Relaxed point defects in Y3InO6 (R-3)

Each is one defect in a periodic cell, named by the atoms that it adds and removes. Nearby atoms may have rearranged, and its site needn't be the most stable one. Unless it was free, the lattice is the bulk crystal's, which may come from another functional.

One interstitial Ru atom (In6O36RuY18, charge +2), loosely relaxed in r2SCAN:
61
Lattice="4.7601 -8.2447 0 -4.7601 -8.2447 0 0 0 -11.0646" pbc="T T T"
In -0.001 -16.475 -11.043
O 1.865 -11.27 -10.35
O -1.187 -12.449 -10.35
O -0.683 -9.22 -10.35
Y 0.924 -7.65 -9.672
Y -2.343 -5.205 -9.666
Y 1.41 -3.596 -9.668
O 3.214 -7.99 -9.466
O -3.785 -7.011 -9.462
O 0.565 -1.443 -9.463
In 0 -10.98 -9.284
Y -0.944 -14.058 -8.786
Y 3.136 -10.254 -8.79
Y -2.196 -8.625 -8.79
O -0.965 -6.808 -8.782
O 1.629 -5.654 -8.777
O -0.67 -3.985 -8.777
O 0.788 -12.701 -8.161
O -1.887 -10.8 -8.159
O 1.095 -9.436 -8.158
Ru 0 -16.476 -7.998
In -0.001 -5.483 -7.365
O -0.695 -14.832 -6.671
O 3.678 -9.651 -6.672
O -2.992 -8.456 -6.673
Y 0.91 -13.176 -5.992
Y -2.36 -10.673 -5.988
Y 1.444 -9.092 -5.988
O 0.627 -7.02 -5.991
O -1.647 -5.26 -5.997
O 1.014 -4.172 -5.988
In -0.002 -16.476 -5.237
O -1.012 -12.324 -5.136
O 1.67 -11.186 -5.123
O -0.66 -9.433 -5.131
Y -1.449 -7.336 -5.067
Y 2.328 -5.81 -5.069
Y -0.88 -3.303 -5.064
O 2.825 -7.997 -4.427
O -3.591 -6.675 -4.427
O 0.764 -1.776 -4.428
In -0.002 -10.98 -3.734
O -1.135 -7.029 -2.919
O 1.906 -5.693 -2.918
O -0.774 -3.727 -2.918
O 0.618 -12.534 -2.352
O -1.658 -10.739 -2.358
O 1.034 -9.667 -2.349
Y 2.406 -7.893 -2.251
Y -3.291 -6.365 -2.252
Y 0.88 -2.192 -2.255
In -0.001 -5.482 -1.835
Y -1.467 -12.818 -1.438
Y 2.324 -11.329 -1.438
Y -0.859 -8.793 -1.435
O -0.621 -14.921 -1.312
O 3.724 -9.545 -1.315
O -3.102 -8.472 -1.307
O 0.804 -7.234 -0.756
O -1.922 -5.302 -0.756
O 1.115 -3.909 -0.755

One interstitial Ru atom (In6O36RuY18, charge +4, atomic moments summing to 1.9 μB), loosely relaxed in r2SCAN:
61
Lattice="4.7601 -8.2447 0 -4.7601 -8.2447 0 0 0 -11.0646" pbc="T T T"
In 4.752 -8.247 -11.04
O -1.213 -12.442 -10.368
O 1.827 -11.335 -10.394
O -0.646 -9.24 -10.364
Y 0.93 -7.638 -9.685
Y -2.343 -5.253 -9.672
Y 1.382 -3.605 -9.687
O 3.248 -7.973 -9.383
O 0.542 -1.432 -9.389
In -0.005 -11.004 -9.304
O -3.804 -7.079 -9.307
Y 3.065 -10.317 -8.946
Y -0.987 -13.98 -8.83
Y -2.109 -8.689 -8.842
O -0.959 -6.843 -8.784
O 1.616 -5.641 -8.781
O -0.705 -3.995 -8.789
O 0.781 -12.716 -8.187
O -1.887 -10.823 -8.172
O 1.116 -9.461 -8.195
Ru 0 -0.001 -7.959
In -0.009 -5.491 -7.371
O 3.756 -9.485 -6.871
O -0.564 -14.926 -6.76
O -3.106 -8.452 -6.755
Y 0.95 -13.165 -6.013
Y -2.361 -10.716 -6.003
Y 1.41 -9.084 -6.021
O 0.637 -7.019 -5.997
O -1.632 -5.278 -5.994
O 1.006 -4.188 -5.984
O -0.998 -12.355 -5.192
O 1.707 -11.164 -5.179
O -0.677 -9.439 -5.192
In -4.724 -8.202 -5.124
Y -1.41 -7.32 -5.029
Y 2.304 -5.807 -5.039
Y -0.869 -3.37 -5.008
O 2.837 -8.007 -4.474
O 0.735 -1.792 -4.46
O -3.551 -6.658 -4.419
In 0.004 -10.993 -3.771
O -1.124 -7.05 -2.902
O 1.91 -5.718 -2.916
O -0.761 -3.759 -2.904
O 0.615 -12.556 -2.396
O -1.666 -10.748 -2.408
O 1.044 -9.681 -2.398
Y 2.41 -7.918 -2.256
Y -3.282 -6.375 -2.229
Y 0.884 -2.208 -2.246
In 0.008 -5.509 -1.809
Y -1.462 -12.823 -1.465
Y 2.309 -11.362 -1.478
Y -0.843 -8.822 -1.456
O -0.614 -14.932 -1.267
O 3.71 -9.574 -1.26
O -3.094 -8.498 -1.246
O 0.83 -7.263 -0.759
O 1.115 -3.913 -0.762
O -1.921 -5.33 -0.748

One interstitial Ru atom (In6O36RuY18), loosely relaxed in r2SCAN:
61
Lattice="4.7601 -8.2447 0 -4.7601 -8.2447 0 0 0 -11.0646" pbc="T T T"
In 4.738 -8.279 -11.011
O 1.721 -11.269 -10.381
O -1.148 -12.604 -10.349
O -0.856 -9.263 -10.258
Y -2.465 -5.25 -9.769
Y 1.445 -3.721 -9.786
O 3.042 -8.07 -9.688
Y 0.808 -7.692 -9.64
O -3.798 -7.038 -9.607
O 0.58 -1.584 -9.453
O -0.737 -4.07 -9.295
In -0.1 -11.045 -9.23
Y 3.122 -10.213 -8.934
Y -0.921 -14.333 -8.764
O 1.638 -5.754 -8.809
Y -2.413 -8.587 -8.671
O -1.072 -6.791 -8.737
O 0.734 -12.772 -8.171
O 1.048 -9.498 -8.154
O -1.998 -10.901 -8.038
In -0.025 -5.293 -7.493
Ru 0.671 -2.561 -7.447
O 3.625 -9.837 -6.723
O -0.739 -14.731 -6.606
O -2.671 -8.317 -6.489
O 0.703 -6.914 -6.099
Y 0.921 -13.148 -6
Y 1.504 -9.065 -6.017
O -1.595 -5.147 -6.022
O 1.103 -4.025 -5.866
Y -2.205 -10.52 -5.697
In -4.672 -8.196 -5.541
O 1.678 -11.162 -5.093
Y -1.333 -7.208 -5.097
Y 2.385 -5.791 -5.115
Y -0.863 -3.209 -5.062
O -0.939 -12.298 -5.024
O -0.454 -9.301 -4.969
O 2.899 -8.034 -4.483
O -3.557 -6.615 -4.479
O 0.758 -1.619 -4.349
In 0.101 -10.97 -3.67
O -1.144 -7.073 -2.898
O 1.909 -5.779 -2.949
O -0.752 -3.744 -2.912
O -1.639 -10.754 -2.38
O 0.642 -12.569 -2.328
Y 2.428 -7.938 -2.286
Y -3.312 -6.439 -2.307
Y 0.881 -2.196 -2.258
O 1.057 -9.701 -2.244
In -0.005 -5.528 -1.859
Y -1.438 -12.88 -1.472
O -0.629 -14.986 -1.38
Y 2.35 -11.379 -1.409
Y -0.883 -8.818 -1.383
O 3.743 -9.608 -1.295
O -3.114 -8.513 -1.297
O 1.181 -3.985 -0.88
O 0.751 -7.28 -0.756
O -1.953 -5.341 -0.838

One interstitial Ru atom (In6O36RuY18, charge -2), relaxed in r2SCAN:
61
Lattice="4.7601 -8.2447 0 -4.7601 -8.2447 0 0 0 -11.0646" pbc="T T T"
O -1.149 -12.51 -10.389
O -0.652 -9.295 -10.433
O 1.997 -11.144 -10.272
O 3.088 -8.026 -9.797
O 0.633 -1.614 -9.839
Y 0.908 -7.719 -9.722
O -3.719 -6.93 -9.686
Y 1.434 -3.678 -9.696
Y -2.336 -5.131 -9.598
In 0.044 -10.991 -9.276
Y -2.31 -8.674 -9.002
Y -0.922 -14.239 -8.895
O -0.976 -6.8 -8.948
O 1.605 -5.752 -8.857
Y 3.376 -10.026 -8.675
O -0.616 -3.923 -8.725
O -1.911 -10.899 -8.254
O 0.752 -12.668 -8.207
O 1.133 -9.405 -8.155
In -0.016 -5.562 -7.427
Ru -3.986 -7.461 -7.249
O -2.238 -8.566 -6.888
O -1.021 -14.515 -6.769
O 3.398 -10.013 -6.501
Y -2.342 -10.658 -6.056
O -1.654 -5.269 -6.057
O 1.003 -4.205 -6.066
Y 0.798 -13.273 -6.008
Y 1.343 -9.196 -5.954
O 0.552 -7.065 -5.998
In 4.62 -8.429 -5.217
O -1.103 -12.297 -5.054
Y -1.618 -7.335 -5.148
Y 2.278 -5.83 -5.148
Y -0.947 -3.414 -5.087
O 1.588 -11.296 -4.998
O -0.686 -9.468 -4.938
O 2.699 -8.061 -4.426
O 0.797 -1.947 -4.401
O -3.589 -6.429 -4.235
In -0.021 -11.061 -3.663
O -1.144 -7.036 -2.915
O 1.887 -5.715 -2.943
O -0.806 -3.758 -2.882
O -1.668 -10.78 -2.283
O 1.035 -9.689 -2.293
Y 2.382 -7.893 -2.266
O 0.612 -12.492 -2.162
Y -3.271 -6.332 -2.175
Y 0.879 -2.243 -2.245
In -0.023 -5.51 -1.858
O 3.743 -9.531 -1.472
Y -0.872 -8.806 -1.504
O -0.644 -14.946 -1.373
Y -1.482 -12.867 -1.435
Y 2.351 -11.301 -1.361
O -3.095 -8.49 -1.36
O 0.76 -7.257 -0.811
O 1.127 -3.994 -0.794
O -1.88 -5.237 -0.704
In 4.75 -8.257 -0.022

One interstitial Ru atom (In6O36RuY18, charge -1, atomic moments summing to 1 μB), relaxed in r2SCAN:
61
Lattice="4.7601 -8.2447 0 -4.7601 -8.2447 0 0 0 -11.0646" pbc="T T T"
O -1.146 -12.481 -10.395
O -0.663 -9.28 -10.412
O 1.981 -11.161 -10.287
O 3.096 -8.02 -9.763
O 0.629 -1.601 -9.812
Y 0.908 -7.709 -9.707
O -3.72 -6.923 -9.733
Y 1.434 -3.662 -9.697
Y -2.334 -5.135 -9.624
In 0.046 -10.987 -9.27
Y -2.315 -8.653 -9.01
Y -0.921 -14.21 -8.941
O -0.992 -6.807 -8.906
O 1.612 -5.736 -8.854
Y 3.349 -10.063 -8.701
O -0.619 -3.935 -8.734
O 0.759 -12.687 -8.198
O -1.902 -10.861 -8.243
O 1.132 -9.415 -8.156
In -0.012 -5.551 -7.426
Ru -4.133 -7.55 -7.209
O -2.406 -8.532 -6.86
O -0.991 -14.546 -6.8
O 3.442 -9.989 -6.525
Y -2.336 -10.673 -6.059
O 1.01 -4.208 -6.055
Y 0.824 -13.241 -6.004
Y 1.397 -9.198 -5.969
O 0.573 -7.069 -6.007
O -1.665 -5.298 -6.042
O -1.079 -12.311 -5.076
Y -1.532 -7.355 -5.108
Y 2.288 -5.834 -5.14
Y -0.928 -3.4 -5.103
O 1.601 -11.297 -5.017
O -0.668 -9.474 -5.005
In 4.659 -8.381 -5.045
O 2.699 -8.047 -4.4
O 0.819 -1.922 -4.394
O -3.605 -6.547 -4.263
In -0.018 -11.041 -3.678
O -1.136 -7.039 -2.918
O 1.885 -5.705 -2.949
O -0.798 -3.752 -2.899
O -1.663 -10.774 -2.304
O 1.024 -9.686 -2.301
O 0.617 -12.509 -2.215
Y 2.365 -7.885 -2.242
Y -3.275 -6.346 -2.174
Y 0.881 -2.247 -2.23
In -0.019 -5.501 -1.858
O 3.734 -9.533 -1.469
Y -0.876 -8.809 -1.484
O -0.648 -14.941 -1.374
Y -1.477 -12.858 -1.448
Y 2.345 -11.306 -1.384
O -3.098 -8.493 -1.359
O 0.749 -7.249 -0.796
O 1.132 -3.988 -0.789
O -1.882 -5.242 -0.725
In 4.74 -8.261 -0.024

One interstitial Ru atom (In6O36RuY18, charge +1, atomic moments summing to 1 μB), loosely relaxed in r2SCAN:
61
Lattice="4.7601 -8.2447 0 -4.7601 -8.2447 0 0 0 -11.0646" pbc="T T T"
In 4.751 -8.231 -11.047
O -1.207 -12.451 -10.35
O 1.828 -11.265 -10.359
O -0.743 -9.217 -10.334
O 3.058 -7.978 -9.752
Y 0.869 -7.642 -9.702
Y -2.373 -5.192 -9.656
Y 1.388 -3.574 -9.662
O -3.814 -6.999 -9.466
O 0.549 -1.439 -9.463
In -0.032 -10.977 -9.273
Y -0.984 -14.11 -8.812
Y 3.117 -10.197 -8.833
O -1.01 -6.778 -8.776
O 1.594 -5.645 -8.799
O -0.696 -3.958 -8.786
Y -2.247 -8.599 -8.711
O 0.752 -12.705 -8.168
O 1.07 -9.425 -8.156
O -1.906 -10.808 -8.143
Ru 4.707 -8.231 -7.937
In -0.002 -5.47 -7.377
O -0.753 -14.759 -6.657
O 3.63 -9.731 -6.668
O -2.691 -8.469 -6.524
Y 0.915 -13.181 -6.006
Y -2.296 -10.66 -5.954
Y 1.479 -9.1 -5.984
O 0.665 -7.015 -6.006
O -1.631 -5.254 -6.002
O 1.043 -4.169 -5.997
In -4.696 -8.233 -5.277
O -0.983 -12.325 -5.098
O 1.686 -11.209 -5.112
Y -1.389 -7.335 -5.063
Y 2.357 -5.816 -5.076
Y -0.865 -3.298 -5.093
O -0.567 -9.439 -5.045
O 2.877 -8.008 -4.42
O -3.578 -6.657 -4.434
O 0.779 -1.786 -4.438
In 0.04 -10.994 -3.703
O -1.149 -7.037 -2.895
O 1.906 -5.704 -2.915
O -0.766 -3.742 -2.933
O -1.655 -10.755 -2.351
O 0.629 -12.535 -2.322
O 1.047 -9.677 -2.305
Y -3.29 -6.37 -2.258
Y 0.88 -2.198 -2.266
Y 2.417 -7.901 -2.239
In -0.007 -5.487 -1.837
Y -1.467 -12.827 -1.432
Y 2.343 -11.333 -1.427
Y -0.872 -8.804 -1.429
O -0.609 -14.921 -1.349
O 3.747 -9.565 -1.348
O -3.111 -8.479 -1.319
O 0.762 -7.239 -0.787
O 1.108 -3.911 -0.758
O -1.925 -5.297 -0.748

One interstitial Ru atom (In6O36RuY18, charge +3, atomic moments summing to 1 μB), loosely relaxed in r2SCAN:
61
Lattice="4.7601 -8.2447 0 -4.7601 -8.2447 0 0 0 -11.0646" pbc="T T T"
In 0.004 -0.01 -11.047
O -1.192 -12.465 -10.351
O 1.862 -11.313 -10.37
O -0.651 -9.249 -10.371
Y 0.939 -7.658 -9.678
Y -2.338 -5.245 -9.675
Y 1.4 -3.624 -9.688
O 3.249 -7.998 -9.397
O -3.79 -7.055 -9.397
O 0.555 -1.46 -9.448
In 0.009 -11.006 -9.298
Y 3.113 -10.317 -8.854
Y -2.147 -8.68 -8.86
Y -0.954 -14.028 -8.78
O -0.958 -6.848 -8.791
O 1.63 -5.664 -8.778
O -0.679 -4.015 -8.786
O 0.796 -12.717 -8.17
O -1.886 -10.82 -8.177
O 1.108 -9.46 -8.185
Ru -4.757 -8.241 -7.988
In -0.004 -5.502 -7.371
O 3.694 -9.536 -6.771
O -3.086 -8.445 -6.766
O -0.661 -14.872 -6.682
Y 0.926 -13.178 -5.997
Y -2.363 -10.696 -6.006
Y 1.428 -9.088 -6.013
O 0.627 -7.023 -5.993
O -1.641 -5.272 -5.998
O 1.008 -4.182 -5.996
In -0.014 -16.455 -5.185
O -1.009 -12.335 -5.169
O 1.687 -11.175 -5.158
O -0.679 -9.436 -5.172
Y -1.434 -7.331 -5.051
Y 2.316 -5.812 -5.056
Y -0.876 -3.33 -5.05
O 0.749 -1.776 -4.464
O 2.807 -8.006 -4.436
O -3.571 -6.68 -4.427
In 0.002 -10.987 -3.76
O -1.123 -7.04 -2.92
O 1.918 -5.704 -2.914
O -0.763 -3.747 -2.926
O 0.623 -12.55 -2.381
O -1.657 -10.748 -2.389
O 1.042 -9.681 -2.375
Y 2.413 -7.908 -2.251
Y 0.888 -2.202 -2.269
Y -3.285 -6.378 -2.246
In 0.01 -5.498 -1.829
Y -1.455 -12.825 -1.45
Y 2.324 -11.349 -1.461
Y -0.845 -8.812 -1.456
O -0.611 -14.934 -1.28
O 3.726 -9.564 -1.302
O -3.09 -8.491 -1.288
O 0.819 -7.253 -0.757
O -1.917 -5.323 -0.76
O 1.121 -3.912 -0.769
